Relaxed structures from a DFT study of an O vacancy holding one H in amorphous In-Ga-Zn oxide (In:Ga:Zn = 4:2:3)

They can include metastable forms and reference structures, such as a clean host or a free molecule. Learned potentials proposed many of the starting structures, and made any amorphous part.

A periodic cell (Ga16HIn32O95Zn24, charge +1), relaxed in r2SCAN:
168
Lattice="13.0016 0 0 0 13.0016 0 0 0 13.0016" pbc="T T T"
Ga 11.281 10.218 0.024
O 8.508 0.955 0.056
In 5.173 1.891 0.225
O 7.868 8.637 0.227
Zn 10.016 4.474 0.344
In 7.519 10.683 0.305
O 9.798 6.35 0.489
O 1.424 12.643 0.643
O 3.258 2.489 0.744
O 12.34 1.741 0.778
O 4.472 7.909 0.836
Ga 2.177 3.932 0.994
O 5.74 5.043 1.008
O 11.12 11.944 0.979
O 2.861 5.592 1.192
Ga 4.218 9.702 1.187
O 12.604 7.167 1.313
Zn 1.503 6.977 1.396
O 10.635 9.353 1.524
O 5.675 10.763 1.46
Zn 12.66 12.942 1.47
Ga 4.486 6.262 1.667
O 6.014 1.005 1.826
In 8.9 7.721 1.86
O 10.981 4.096 2.031
O 8.166 11.721 2.043
In 8.057 0.98 2.08
Ga 12.49 3.016 2.077
O 2.824 10.341 2.171
Zn 5.078 12.428 2.336
Zn 2.034 12.084 2.398
O 8.227 3.082 2.519
O 1.105 3.758 2.467
Ga 11.964 8.405 2.462
Zn 9.962 11.076 2.486
In 6.747 4.496 2.877
O 7.583 6.473 2.895
O 3.397 0.154 3.135
O 2.228 7.486 3.187
Zn 11.099 5.617 3.323
O 9.664 0.801 3.377
O 4.878 6.172 3.448
O 10.617 7.487 3.382
O 8.59 9.302 3.37
O 0.296 12.365 3.385
O 0.02 9.452 3.529
Zn 2.008 9.31 3.556
Zn 3.856 1.955 3.78
O 12.237 2.417 3.849
In 9.99 2.882 3.755
O 5.301 3.195 3.876
In 7.186 10.751 3.862
O 5.618 12.049 4.168
O 12.774 5.665 4.309
O 10.649 11.099 4.338
Ga 12.474 10.991 4.377
Zn 0.497 0.959 4.573
In 0.811 3.92 4.642
O 9.922 4.776 4.639
In 6.492 7.162 4.552
In 3.245 6.618 4.717
O 6.08 9.207 4.724
O 2.084 2.297 4.752
In 9.78 8.67 4.959
O 6.96 4.825 5.103
In 3.646 12.197 5.081
O 2.863 10.185 5.174
In 9.902 12.942 5.302
O 7.957 12.006 5.506
O 4.472 1.115 5.599
Ga 5.972 3.278 5.596
Zn 6.318 0.157 5.729
O 9.964 2.108 5.783
O 2.199 5.2 5.775
Ga 8.639 5.257 5.815
O 8.373 7.162 5.82
O 12.065 0.381 6.024
In 12.843 6.724 5.994
O 4.804 7.236 6.016
O 1.8 12.982 6.029
O 12.91 10.674 6.2
O 11.358 8.095 6.255
In 4.835 9.49 6.354
O 6.924 1.912 6.514
O 1.451 7.929 6.513
O 12.882 3.325 6.597
In 2.804 1.752 6.691
Ga 11.58 2.091 6.717
Ga 1.807 9.762 6.667
O 9.351 9.76 6.761
O 4.952 11.631 6.813
O 4.961 3.609 7.103
Ga 0.438 12.326 7.127
Zn 3.393 4.665 7.16
O 8.693 4.389 7.408
Zn 8.453 11.381 7.379
O 9.426 0.056 7.534
In 8.726 2.253 7.548
In 8.226 8.215 7.71
In 11.464 9.585 7.68
O 3.302 9.177 7.812
Zn 5.378 7.024 7.922
O 6.219 8.997 7.896
O 12.875 6.017 7.991
O 1.595 11.039 8.014
O 2.309 3.189 8.137
O 10.714 2.281 8.45
Ga 4.776 12.441 8.447
O 3.763 0.969 8.481
In 0.492 4.083 8.474
O 3.783 6.106 8.487
O 7.132 6.653 8.526
O 12.933 0.28 8.598
In 1.872 7.298 8.553
In 5.653 2.339 8.671
O 6.308 0.305 9.024
O 9.946 8.265 9.003
In 10.855 0.19 9.148
O 11.097 11.028 9.131
O 12.881 8.424 9.191
O 8.056 10.63 9.258
O 7.613 2.956 9.447
In 8.091 5.096 9.365
In 11.469 6.835 9.441
Ga 2.672 10.291 9.361
O 4.361 11.117 9.716
Zn 2.827 2.078 9.84
O 10.095 5.39 9.772
In 6.13 9.823 9.826
O 1.773 5.467 9.922
Zn 10.713 3.602 9.997
Ga 3.596 5.028 10.038
O 4.323 3.338 10.059
O 12.594 3.6 10.22
O 2.469 8.572 10.166
Zn 7.588 12.407 10.179
In 9.828 9.889 10.347
Zn 0.61 12.679 10.318
O 9.131 0.499 10.483
O 1.48 11.016 10.716
O 1.583 1.314 11.041
O 5.637 8.288 11.042
O 11.858 0.465 11.156
In 0.505 8.968 11.198
In 8.233 2.278 11.429
O 7.344 5.66 11.359
H 12.23 6.323 11.359
O 4.36 5.741 11.546
O 6.589 11.266 11.5
O 11.252 8.798 11.635
Zn 0.891 5.658 11.671
In 12.867 2.332 11.815
In 3.691 7.856 11.808
Zn 4.658 11.615 11.77
O 10.024 3.262 11.854
Zn 7.14 7.459 11.96
O 6.407 3.06 12.115
O 9.594 10.928 12.146
O 4.256 0.385 12.166
Ga 5.911 4.851 12.168
In 10.207 0.023 12.379
O 1.621 7.402 12.352
O 3.574 10.118 12.466
O 0.895 4.024 12.663
Zn 1.808 10.985 12.731
Zn 2.49 0.95 12.754
Zn 11.381 7.108 12.76
O 0.127 10.048 12.968

A periodic cell (Ga16HIn32O95Zn24, charge +1), relaxed in HSE06:
168
Lattice="13.0016 0 0 0 13.0016 0 0 0 13.0016" pbc="T T T"
Ga 11.27 10.216 0.014
O 8.537 0.973 0.052
In 5.169 1.887 0.23
O 7.852 8.636 0.254
In 7.497 10.669 0.317
Zn 9.991 4.483 0.369
O 9.795 6.365 0.512
O 1.437 12.638 0.644
O 3.264 2.498 0.738
O 12.377 1.76 0.775
O 4.453 7.912 0.827
Ga 2.175 3.931 1.001
O 5.756 5.059 1.004
O 11.121 11.954 0.952
O 2.863 5.589 1.199
Ga 4.197 9.705 1.174
O 12.617 7.2 1.316
Zn 1.513 6.987 1.405
O 5.644 10.777 1.415
O 10.637 9.366 1.525
Zn 12.665 12.946 1.451
Ga 4.491 6.263 1.648
O 6.032 1.001 1.808
In 8.893 7.725 1.873
O 10.982 4.096 2.041
O 8.155 11.708 2.041
In 8.062 0.998 2.059
Ga 12.491 3.025 2.083
O 2.806 10.329 2.162
Zn 2.045 12.086 2.4
Zn 5.109 12.426 2.352
O 8.219 3.099 2.511
O 1.105 3.767 2.476
Ga 11.957 8.42 2.467
Zn 9.97 11.097 2.473
In 6.743 4.503 2.885
O 7.584 6.479 2.911
O 3.416 0.135 3.154
O 2.235 7.484 3.212
O 9.631 0.829 3.379
Zn 11.104 5.614 3.354
O 4.894 6.18 3.427
O 10.621 7.487 3.379
O 8.605 9.294 3.399
O 0.305 12.372 3.381
O 0.01 9.466 3.534
Zn 2.002 9.31 3.563
In 9.979 2.892 3.75
Zn 3.848 1.949 3.803
O 12.232 2.43 3.849
O 5.301 3.192 3.881
In 7.227 10.753 3.903
O 5.637 12.027 4.178
O 10.659 11.164 4.317
O 12.767 5.655 4.362
Ga 12.473 11.008 4.379
In 6.494 7.171 4.548
Zn 0.486 0.959 4.576
O 9.9 4.768 4.64
In 0.81 3.917 4.655
In 3.275 6.588 4.694
O 2.07 2.291 4.77
O 6.114 9.211 4.751
In 9.769 8.613 4.973
O 6.95 4.819 5.099
In 3.66 12.188 5.088
O 2.869 10.187 5.179
In 9.907 12.964 5.291
O 7.981 12.011 5.511
O 4.464 1.105 5.606
Ga 5.975 3.27 5.597
Zn 6.325 0.151 5.733
O 2.234 5.186 5.748
O 9.964 2.11 5.778
Ga 8.621 5.241 5.818
O 8.367 7.145 5.834
O 12.073 0.399 6.023
In 12.849 6.728 6.025
O 4.811 7.24 5.993
O 1.812 12.967 6.044
O 12.893 10.681 6.202
O 11.361 8.089 6.259
In 4.859 9.494 6.363
O 6.937 1.908 6.499
O 12.867 3.338 6.606
O 1.431 7.934 6.574
In 2.8 1.729 6.694
Ga 11.574 2.097 6.716
Ga 1.836 9.754 6.678
O 9.348 9.729 6.754
O 4.965 11.633 6.818
O 4.967 3.591 7.105
Ga 0.437 12.314 7.123
Zn 3.393 4.646 7.166
O 8.671 4.373 7.405
Zn 8.492 11.371 7.377
O 9.437 0.062 7.527
In 8.726 2.253 7.54
In 8.224 8.201 7.719
In 11.461 9.582 7.668
O 3.334 9.195 7.803
Zn 5.376 7.016 7.905
O 6.23 8.987 7.907
O 12.877 6.01 8.01
O 1.587 11.018 8.014
O 2.29 3.175 8.119
O 10.704 2.279 8.443
Ga 4.778 12.445 8.448
O 3.763 0.966 8.476
In 0.485 4.076 8.476
O 3.777 6.101 8.48
O 7.133 6.635 8.512
O 12.917 0.25 8.594
In 1.857 7.279 8.574
In 5.651 2.344 8.677
O 6.296 0.32 9.032
O 9.936 8.263 9.007
In 10.851 0.196 9.141
O 11.071 11.024 9.1
O 12.862 8.417 9.206
O 8.052 10.624 9.261
O 7.603 2.961 9.449
In 8.091 5.092 9.362
In 11.46 6.84 9.449
Ga 2.677 10.288 9.357
O 10.094 5.389 9.723
O 4.368 11.117 9.71
Zn 2.823 2.077 9.825
In 6.129 9.826 9.823
O 1.783 5.458 9.918
O 4.316 3.342 10.041
Zn 10.713 3.609 10.008
Ga 3.606 5.034 10.035
O 2.468 8.566 10.148
O 12.595 3.573 10.213
Zn 7.584 12.403 10.172
In 9.835 9.892 10.333
Zn 0.602 12.677 10.317
O 9.123 0.504 10.48
O 1.477 11.008 10.705
O 1.587 1.31 11.042
O 5.632 8.307 11.044
O 11.844 0.48 11.151
In 0.501 8.966 11.188
O 7.334 5.667 11.349
H 12.223 6.33 11.338
In 8.226 2.282 11.428
O 4.37 5.746 11.538
O 6.598 11.255 11.504
O 11.239 8.798 11.628
Zn 0.912 5.66 11.673
In 12.889 2.33 11.814
O 9.972 3.307 11.845
In 3.69 7.866 11.798
Zn 4.67 11.608 11.779
Zn 7.125 7.466 11.969
O 6.396 3.053 12.12
O 9.6 10.923 12.127
O 4.267 0.377 12.188
Ga 5.916 4.849 12.167
O 1.627 7.412 12.337
In 10.197 0.007 12.355
O 3.561 10.112 12.454
O 0.907 4.023 12.66
Zn 1.794 10.982 12.722
Zn 2.501 0.948 12.753
Zn 11.372 7.133 12.781
O 0.111 10.052 12.931

A periodic cell (Ga16HIn32O95Zn24, charge -1), relaxed in r2SCAN:
168
Lattice="13.0016 0 0 0 13.0016 0 0 0 13.0016" pbc="T T T"
In 5.207 1.896 0.248
O 7.748 8.64 0.364
In 7.474 10.692 0.353
Zn 9.663 4.273 0.685
O 9.741 6.219 0.652
O 1.416 12.633 0.663
O 12.362 1.713 0.817
O 3.3 2.486 0.777
O 4.405 7.941 0.923
O 11.085 11.907 0.947
Ga 2.217 3.919 1.037
O 5.739 5.064 1.049
Ga 4.196 9.748 1.239
O 2.874 5.582 1.262
O 12.578 7.059 1.395
Zn 1.489 6.938 1.451
O 10.617 9.317 1.493
O 5.651 10.815 1.525
Zn 12.624 12.886 1.462
Ga 4.491 6.285 1.725
O 6.071 1.06 1.874
In 8.858 7.707 1.886
In 8.117 1.014 2.001
Ga 12.553 2.967 2.125
O 11.065 4.061 2.111
O 8.17 11.751 2.064
O 8.376 3.264 2.184
O 2.836 10.383 2.263
Ga 11.941 8.393 2.44
Zn 2.047 12.126 2.42
Zn 5.085 12.503 2.395
O 1.167 3.707 2.524
Zn 9.946 11.006 2.477
In 6.782 4.499 2.879
O 7.541 6.492 2.949
O 3.397 0.2 3.187
O 2.183 7.482 3.238
Zn 11.157 5.651 3.291
O 9.586 0.927 3.419
O 10.605 7.5 3.399
O 8.602 9.352 3.377
O 0.015 9.475 3.435
O 0.286 12.378 3.36
O 4.845 6.172 3.511
Zn 1.996 9.313 3.587
In 10.055 2.939 3.78
Zn 3.84 1.98 3.934
O 12.272 2.378 3.898
O 5.371 3.145 3.916
In 7.168 10.779 3.882
O 5.581 12.065 4.224
Ga 12.489 10.986 4.348
O 10.667 11.171 4.31
O 12.783 5.637 4.356
Zn 0.479 0.895 4.646
O 9.9 4.836 4.604
In 6.458 7.168 4.604
In 0.829 3.898 4.696
In 3.203 6.648 4.784
O 6.1 9.225 4.782
O 2.066 2.261 4.85
In 9.749 8.656 4.968
O 7.005 4.813 5.093
In 3.596 12.197 5.138
O 2.91 10.147 5.21
In 9.909 12.984 5.317
O 7.953 12.073 5.475
Ga 6.006 3.311 5.647
O 4.392 1.117 5.734
Zn 6.273 0.187 5.753
O 9.995 2.171 5.803
O 2.24 5.151 5.798
Ga 8.658 5.291 5.84
O 8.357 7.182 5.849
In 12.828 6.733 6.022
O 4.786 7.241 6.05
O 1.687 12.882 6.049
O 12.002 0.367 6.072
O 0.011 10.597 6.09
O 11.349 8.112 6.241
In 4.804 9.489 6.4
O 6.932 1.917 6.519
O 1.48 7.893 6.49
O 12.905 3.325 6.634
Ga 1.754 9.775 6.657
O 9.292 9.801 6.718
In 2.609 1.607 6.821
Ga 11.6 2.099 6.763
O 4.941 11.63 6.865
O 5.081 3.729 7.181
Zn 3.407 4.609 7.195
Zn 8.369 11.459 7.338
Ga 0.233 12.219 7.288
O 8.728 4.407 7.421
O 9.397 0.132 7.539
In 8.738 2.274 7.568
In 11.333 9.616 7.671
In 8.207 8.281 7.753
O 6.155 8.93 7.929
O 3.246 9.145 7.853
O 12.86 5.975 7.992
Zn 5.378 7.005 7.964
O 1.603 11.044 8.025
O 2.318 3.189 8.177
O 11.722 11.44 8.418
O 10.728 2.354 8.49
In 0.481 4.053 8.532
O 3.778 6.096 8.522
O 7.165 6.628 8.47
Ga 4.784 12.444 8.502
O 0.165 0.626 8.55
O 3.727 0.949 8.553
In 1.911 7.33 8.576
In 5.639 2.357 8.692
O 10.069 8.344 8.905
In 10.931 0.282 9.106
O 6.278 0.362 9.094
O 7.922 10.737 9.084
O 12.95 8.357 9.249
In 8.096 5.104 9.387
In 11.493 6.845 9.415
Ga 2.655 10.299 9.386
O 7.617 2.968 9.451
O 4.367 11.101 9.746
O 10.095 5.444 9.819
Zn 2.832 2.102 9.892
In 6.173 9.804 9.858
O 1.764 5.461 9.959
O 4.327 3.353 10.095
Ga 3.589 5.041 10.088
Zn 7.641 12.376 10.129
Zn 10.696 3.664 10.164
O 2.462 8.595 10.242
Zn 0.691 12.766 10.219
O 12.583 3.606 10.297
O 9.171 0.499 10.432
O 1.491 11.095 10.704
In 9.258 9.037 10.845
O 11.88 0.455 11.122
O 1.621 1.342 11.118
O 5.535 8.302 11.062
In 0.495 8.868 11.242
O 7.316 5.684 11.339
In 8.223 2.242 11.41
H 12.212 6.159 11.453
O 6.616 11.288 11.529
O 4.34 5.731 11.61
Zn 0.843 5.607 11.699
O 11.234 8.551 11.711
Zn 7.232 7.59 11.751
Zn 4.672 11.595 11.772
In 12.881 2.304 11.866
In 3.665 7.858 11.879
O 9.924 3.289 11.956
O 9.665 10.811 12.041
O 6.429 3.083 12.151
Ga 5.928 4.888 12.205
O 4.282 0.352 12.264
In 10.194 12.896 12.277
O 1.607 7.353 12.415
O 3.545 10.149 12.525
O 0.931 3.986 12.716
Zn 1.768 11.024 12.671
Zn 2.517 0.941 12.816
Zn 11.34 6.858 12.843
O 0.09 10.044 12.905
O 8.485 0.842 12.984
Ga 11.243 10.143 12.958

A periodic cell (Ga16HIn32O95Zn24, charge -1), relaxed in HSE06:
168
Lattice="13.0016 0 0 0 13.0016 0 0 0 13.0016" pbc="T T T"
In 5.21 1.886 0.251
O 7.758 8.654 0.353
In 7.337 10.657 0.414
Zn 9.627 4.248 0.717
O 9.704 6.194 0.689
O 1.433 12.625 0.658
O 12.37 1.73 0.819
O 3.319 2.458 0.816
O 4.394 7.938 0.946
O 11.109 11.903 0.902
O 5.778 5.073 1.045
Ga 2.234 3.883 1.078
Ga 4.147 9.74 1.284
O 2.901 5.532 1.357
O 12.608 7.101 1.383
Zn 12.637 12.897 1.44
Zn 1.502 6.874 1.51
O 10.643 9.344 1.453
O 5.609 10.777 1.62
Ga 4.52 6.271 1.708
O 6.094 1.024 1.842
In 8.838 7.703 1.869
In 8.129 1.015 1.975
O 8.156 11.735 2.034
Ga 12.548 2.972 2.135
O 11.06 4.058 2.129
O 8.361 3.267 2.187
O 2.805 10.354 2.318
Ga 11.927 8.404 2.426
Zn 9.952 11.016 2.424
Zn 2.049 12.113 2.408
Zn 5.087 12.513 2.439
O 1.155 3.709 2.548
In 6.793 4.51 2.892
O 7.541 6.506 2.966
O 3.39 0.17 3.227
Zn 11.144 5.644 3.327
O 2.168 7.463 3.304
O 9.551 0.951 3.421
O 10.584 7.498 3.355
O 8.581 9.348 3.359
O 12.993 9.483 3.429
O 0.288 12.386 3.351
O 4.883 6.172 3.494
Zn 1.966 9.293 3.641
In 10.063 2.935 3.79
Zn 3.83 1.972 3.949
O 12.264 2.379 3.898
O 5.374 3.141 3.915
In 7.172 10.781 3.908
Ga 12.47 11.006 4.324
O 10.656 11.213 4.267
O 5.582 12.054 4.254
O 12.763 5.626 4.404
Zn 0.48 0.891 4.649
O 9.864 4.823 4.6
In 6.457 7.193 4.6
In 0.815 3.889 4.716
In 3.251 6.569 4.748
O 6.116 9.235 4.828
O 2.057 2.254 4.854
In 9.7 8.604 4.928
O 6.992 4.817 5.094
In 3.591 12.19 5.17
O 2.891 10.135 5.266
In 9.906 12.999 5.296
O 7.955 12.104 5.453
Ga 6 3.317 5.644
Zn 6.272 0.221 5.729
O 4.382 1.117 5.745
O 10.018 2.168 5.807
O 2.265 5.132 5.787
Ga 8.64 5.281 5.845
O 8.347 7.172 5.852
O 11.992 0.339 6.04
In 12.806 6.753 6.043
O 4.776 7.244 6.031
O 12.988 10.607 6.066
O 1.698 12.876 6.091
O 11.332 8.158 6.172
In 4.787 9.488 6.424
O 6.944 1.937 6.509
O 12.963 3.221 6.633
O 1.404 7.899 6.636
O 9.22 9.805 6.649
Ga 1.72 9.762 6.698
In 2.599 1.618 6.822
Ga 11.615 2.053 6.783
O 4.916 11.623 6.875
O 5.078 3.729 7.177
Zn 3.402 4.62 7.228
Zn 8.331 11.495 7.316
Ga 0.207 12.21 7.278
O 8.725 4.407 7.425
O 9.395 0.147 7.523
In 11.218 9.71 7.519
In 8.752 2.285 7.556
In 8.198 8.293 7.746
O 12.577 5.809 7.875
Zn 5.415 6.99 7.935
O 6.156 8.915 7.927
O 3.243 9.169 7.904
O 1.497 10.981 8.071
O 2.306 3.201 8.176
O 11.674 11.446 8.378
O 0.098 0.644 8.501
O 3.729 0.966 8.545
O 10.723 2.355 8.491
In 0.457 4.051 8.506
O 3.81 6.124 8.54
O 7.2 6.627 8.456
Ga 4.797 12.469 8.497
In 5.655 2.378 8.685
In 2.013 7.414 8.661
O 10.102 8.399 8.835
O 7.868 10.774 9.047
In 10.907 0.282 9.106
O 6.279 0.396 9.087
In 11.428 6.816 9.296
In 8.091 5.098 9.389
O 0.042 8.085 9.385
Ga 2.648 10.381 9.428
O 7.623 2.976 9.452
O 4.432 11.101 9.717
In 6.183 9.804 9.85
Zn 2.866 2.142 9.883
O 1.778 5.482 9.912
O 10.06 5.468 9.869
O 4.358 3.392 10.071
Ga 3.606 5.068 10.096
Zn 7.625 12.38 10.14
Zn 10.708 3.693 10.179
Zn 0.729 12.919 10.178
O 12.599 3.644 10.303
O 2.442 8.712 10.341
O 9.157 0.505 10.428
O 1.803 11.47 10.69
In 9.317 9.039 10.823
O 11.876 0.524 11.098
O 1.63 1.468 11.128
O 5.549 8.317 11.06
O 7.299 5.683 11.316
In 8.234 2.245 11.409
In 0.451 8.562 11.363
O 4.349 5.74 11.626
H 12.231 6.073 11.559
O 6.619 11.282 11.563
Zn 0.855 5.515 11.667
Zn 7.266 7.598 11.705
O 11.231 8.447 11.744
Zn 4.634 11.607 11.724
O 9.894 10.826 11.828
In 12.87 2.338 11.878
In 3.699 7.895 11.901
O 9.905 3.31 11.954
O 4.3 0.367 12.25
O 6.433 3.07 12.162
Ga 5.939 4.88 12.202
In 10.219 12.885 12.242
O 1.695 7.236 12.448
O 3.568 10.153 12.565
Zn 1.772 11.05 12.572
O 0.124 10.048 12.727
Zn 2.524 0.933 12.785
O 0.963 3.954 12.753
Zn 11.314 6.772 12.879
Ga 11.29 10.132 12.897
O 8.55 0.863 12.981

A periodic cell (Ga16In32O96Zn24), relaxed in r2SCAN:
168
Lattice="13.0016 0 0 0 13.0016 0 0 0 13.0016" pbc="T T T"
Ga 11.283 10.193 0.006
In 5.226 1.893 0.185
O 7.843 8.654 0.226
In 7.53 10.707 0.264
O 1.436 12.608 0.592
O 9.686 6.29 0.67
O 12.349 1.704 0.761
O 3.318 2.439 0.784
O 4.501 7.899 0.823
Zn 9.513 4.361 0.86
O 11.122 11.928 0.937
Ga 2.229 3.888 0.978
O 5.74 5.052 0.989
O 2.863 5.568 1.184
Ga 4.234 9.693 1.163
Zn 1.476 6.941 1.396
O 12.57 7.126 1.36
O 5.678 10.782 1.409
Zn 12.674 12.903 1.439
O 10.626 9.35 1.515
Ga 4.474 6.261 1.663
O 6.054 1.043 1.822
In 8.853 7.761 1.89
In 8.09 1.014 1.974
Ga 12.528 2.982 2.05
O 8.172 11.737 2.013
O 11.051 4.082 2.115
O 8.339 3.277 2.215
O 2.856 10.318 2.172
Zn 2.062 12.056 2.344
Zn 5.106 12.447 2.295
O 1.131 3.747 2.438
Ga 11.96 8.418 2.461
Zn 9.954 11.055 2.455
In 6.729 4.52 2.86
O 7.535 6.5 2.913
O 3.41 0.142 3.088
O 2.24 7.477 3.166
O 9.61 0.878 3.323
Zn 11.14 5.661 3.302
O 0.332 12.348 3.338
O 4.852 6.132 3.448
O 10.621 7.517 3.408
O 8.606 9.333 3.376
Zn 2.001 9.299 3.541
O 0.021 9.47 3.515
Zn 3.891 1.937 3.729
In 10.047 2.912 3.718
O 12.294 2.362 3.825
O 5.391 3.123 3.83
In 7.183 10.759 3.838
O 5.611 12.039 4.13
O 12.793 5.666 4.307
O 10.658 11.152 4.291
Ga 12.481 11.015 4.363
Zn 0.568 0.935 4.528
In 0.834 3.91 4.608
O 9.882 4.806 4.573
In 6.452 7.159 4.566
O 2.14 2.302 4.711
In 3.223 6.618 4.725
O 6.077 9.211 4.705
In 9.776 8.648 4.974
In 3.652 12.177 5.042
O 6.931 4.812 5.083
O 2.867 10.16 5.164
In 9.88 12.95 5.253
O 4.5 1.089 5.548
O 7.945 12.017 5.468
Ga 5.962 3.256 5.588
Zn 6.318 0.158 5.723
O 9.955 2.095 5.682
O 2.194 5.181 5.75
Ga 8.618 5.26 5.776
O 8.354 7.16 5.808
O 12.098 0.329 5.941
In 12.834 6.676 6.022
O 4.791 7.243 6.007
O 1.831 12.981 5.988
O 12.92 10.656 6.176
O 11.356 8.066 6.28
In 4.844 9.494 6.346
O 12.864 3.341 6.504
O 1.461 7.88 6.518
O 6.928 1.928 6.558
Ga 11.608 2.046 6.573
In 2.847 1.771 6.656
Ga 1.829 9.709 6.665
O 9.341 9.758 6.733
O 4.96 11.627 6.791
O 4.824 3.51 7.026
Ga 0.477 12.304 7.088
Zn 3.281 4.624 7.208
O 8.645 4.372 7.342
Zn 8.466 11.385 7.358
O 9.428 0.049 7.477
In 8.814 2.271 7.538
In 8.22 8.203 7.709
In 11.481 9.598 7.667
O 3.329 9.15 7.804
Zn 5.339 7.03 7.928
O 6.225 8.995 7.89
O 12.886 5.957 8.009
O 1.62 11.01 7.984
O 2.165 3.141 8.129
O 10.837 2.22 8.258
O 3.759 0.952 8.435
Ga 4.755 12.415 8.435
In 0.255 3.934 8.498
O 3.767 6.069 8.476
O 7.106 6.622 8.473
O 0.005 0.255 8.565
In 5.67 2.31 8.615
In 1.807 7.194 8.574
O 6.284 0.28 9.02
O 9.929 8.312 8.984
In 10.911 0.259 9.083
O 12.879 8.449 9.142
O 11.093 11.071 9.083
O 8.056 10.655 9.232
In 8.088 5.068 9.307
Ga 2.658 10.219 9.35
O 7.611 2.946 9.405
In 11.449 6.875 9.409
O 10.057 5.406 9.617
O 4.338 11.092 9.704
Zn 2.792 2.067 9.77
In 6.139 9.835 9.812
O 1.766 5.384 9.926
O 4.316 3.302 9.993
Ga 3.581 4.987 10.035
O 2.448 8.494 10.148
Zn 7.616 12.436 10.148
O 12.401 3.443 10.262
In 9.84 9.934 10.318
Zn 0.628 12.594 10.273
O 9.168 0.542 10.42
O 1.458 10.927 10.694
O 1.642 1.22 11.012
Zn 10.939 4.463 11.014
O 5.635 8.291 11.019
O 11.892 0.384 11.134
In 0.454 8.847 11.223
O 7.346 5.686 11.321
O 12.092 6.165 11.323
In 8.298 2.336 11.366
O 4.367 5.717 11.526
O 6.594 11.278 11.461
O 11.207 8.832 11.629
Zn 0.933 5.602 11.696
Zn 4.662 11.583 11.749
In 12.939 2.22 11.794
In 3.693 7.831 11.793
Zn 7.142 7.473 11.95
O 6.43 3.074 12.07
Ga 5.934 4.863 12.147
O 9.548 10.941 12.129
O 4.307 0.343 12.212
O 9.838 3.443 12.169
In 10.211 12.997 12.319
O 1.649 7.376 12.386
O 3.575 10.092 12.445
O 1.008 3.902 12.606
Zn 2.54 0.92 12.747
Zn 1.79 10.933 12.685
Zn 11.255 7.003 12.85
O 8.487 0.925 12.96
O 0.133 9.983 12.988
